Relaxed surfaces of AcNi2Ge (R-3m)

Miller indices refer to the conventional cell with roughly a = 4.2 Å, c = 15.6 Å. A slab's termination, or an adsorbate's site, needn't be the most stable one. Unless it was free, the lattice is the bulk crystal's, which may come from another functional.

A (0001) slab (3 Ac, 3 Ge and 6 Ni atoms), relaxed in r2SCAN with the first 4 atoms held:
12
Lattice="4.1162 0 0 -2.0581 3.5647 0 0 0 29.2804" pbc="T T F"
Ni 0 2.376 13.108
Ge 2.058 1.188 13.569
Ni 0 0 14.03
Ac 0 2.376 16.173
Ni 0 0 8.144
Ge 0 2.376 8.342
Ni 2.058 1.188 8.704
Ac 0 0 10.982
Ni 2.058 1.188 18.284
Ge 0 0 18.696
Ni 0 2.376 19.368
Ac 2.058 1.188 21.204

A (0001) slab (6 Ac, 6 Ge and 12 Ni atoms), relaxed in r2SCAN:
24
Lattice="4.1162 0 0 0 7.1295 0 0 0 31.4228" pbc="T T F"
Ac 0 0.107 8.271
Ni 2.058 6.018 9.956
Ni 0 2.356 10.152
Ge 0 4.757 10.442
Ge 2.058 1.236 10.574
Ni 2.058 3.623 10.735
Ni 0 7.119 11.073
Ac 0 2.39 13.129
Ac 2.058 5.918 13.091
Ni 0 4.756 15.24
Ni 2.058 1.185 15.273
Ge 0 0 15.711
Ge 2.058 3.565 15.711
Ni 2.058 5.944 16.15
Ni 0 2.374 16.183
Ac 2.058 1.212 18.332
Ac 0 4.739 18.294
Ni 0 0.011 20.35
Ni 2.058 3.506 20.688
Ge 2.058 5.894 20.849
Ge 0 2.372 20.981
Ni 0 4.774 21.271
Ni 2.058 1.111 21.467
Ac 0 7.022 23.152

A (10-14) slab (6 Ac, 6 Ge and 12 Ni atoms), relaxed in r2SCAN:
24
Lattice="4.1162 0 0 0 7.0505 0 0 0 30.0979" pbc="T T F"
Ni 0 2.224 8.28
Ac 2.058 6.881 8.384
Ge 2.058 3.365 8.522
Ni 0 4.573 9.022
Ni 2.058 4.728 10.506
Ac 0 2.234 11.087
Ge 0 5.802 11.094
Ni 2.058 6.93 11.657
Ni 0 7.018 13.18
Ge 2.058 1.121 13.729
Ac 2.058 4.646 13.725
Ni 0 2.254 14.308
Ni 2.058 2.394 15.79
Ac 0 0.001 16.372
Ge 0 3.526 16.369
Ni 2.058 4.68 16.918
Ni 0 4.768 18.441
Ac 2.058 2.414 19.011
Ge 2.058 5.896 19.004
Ni 0 6.97 19.592
Ni 2.058 0.074 21.076
Ge 0 1.282 21.576
Ac 0 4.817 21.714
Ni 2.058 2.423 21.818

A (10-17) slab (14 Ac, 14 Ge and 28 Ni atoms), relaxed in r2SCAN:
56
Lattice="4.1162 0 0 0 19.6269 0 0 0 29.0416" pbc="T T F"
Ac 0 19.208 7.992
Ge 0 16.12 8.944
Ni 0 5.248 9.03
Ge 2.058 6.436 9.02
Ni 2.058 15.011 9.012
Ni 2.058 17.477 9.029
Ni 0 7.634 9.281
Ac 2.058 3.07 9.717
Ac 0 12.798 9.73
Ni 2.058 8.373 10.399
Ni 0 18.004 10.51
Ge 0 9.529 10.719
Ge 2.058 19.258 10.721
Ni 0 0.921 10.851
Ni 2.058 10.771 10.964
Ac 0 6.048 11.717
Ac 2.058 15.818 11.717
Ni 2.058 1.409 12.331
Ni 0 11.249 12.4
Ge 0 2.637 12.608
Ge 2.058 12.469 12.645
Ni 2.058 3.859 12.896
Ni 0 13.7 12.905
Ac 2.058 9.101 13.529
Ac 0 18.901 13.519
Ni 0 4.401 14.272
Ni 2.058 14.225 14.306
Ge 2.058 5.668 14.521
Ge 0 15.482 14.521
Ni 2.058 16.739 14.736
Ni 0 6.935 14.769
Ac 2.058 2.236 15.512
Ac 0 12.062 15.522
Ni 2.058 7.478 16.146
Ni 0 17.264 16.137
Ge 0 8.699 16.434
Ge 2.058 18.494 16.397
Ni 0 0.087 16.642
Ni 2.058 9.927 16.71
Ac 0 5.289 17.324
Ac 2.058 15.145 17.325
Ni 2.058 0.565 18.078
Ni 0 10.415 18.19
Ge 0 1.808 18.323
Ge 2.058 11.706 18.32
Ni 0 12.959 18.531
Ni 2.058 2.963 18.643
Ac 2.058 8.266 19.324
Ac 0 18.165 19.312
Ni 0 3.703 19.76
Ge 2.058 4.901 20.021
Ni 0 6.089 20.012
Ni 2.058 13.487 20.012
Ni 2.058 15.952 20.03
Ge 0 14.844 20.097
Ac 0 11.756 21.05

A (1 0 -1 10) slab (8 Ac, 8 Ge and 16 Ni atoms), relaxed in r2SCAN with the first 12 atoms held:
32
Lattice="4.1162 0 0 0 12.9735 0 0 0 27.3015" pbc="T T F"
Ni 2.058 1.862 12.193
Ge 0 3.136 12.247
Ac 2.058 9.622 12.247
Ni 2.058 4.409 12.301
Ni 0 5.127 13.624
Ge 2.058 6.4 13.678
Ni 0 7.674 13.732
Ac 0 12.887 13.678
Ac 2.058 3.179 15.109
Ni 2.058 8.392 15.054
Ge 0 9.665 15.109
Ni 2.058 10.939 15.163
Ge 2.058 6.302 8.15
Ni 0 7.538 8.247
Ni 0 5.118 8.348
Ac 2.058 3.025 9.319
Ni 2.058 8.416 9.253
Ge 0 9.653 9.352
Ni 2.058 10.809 9.624
Ni 0 11.682 10.637
Ge 2.058 12.875 10.801
Ni 0 1.171 10.881
Ac 0 6.331 10.852
Ge 2.058 0.001 16.473
Ac 0 6.366 16.54
Ni 0 1.211 16.596
Ni 0 11.619 16.644
Ni 2.058 4.361 17.709
Ac 2.058 9.878 17.843
Ge 0 3.275 17.927
Ni 2.058 1.931 17.999
Ac 0 0.364 19.29
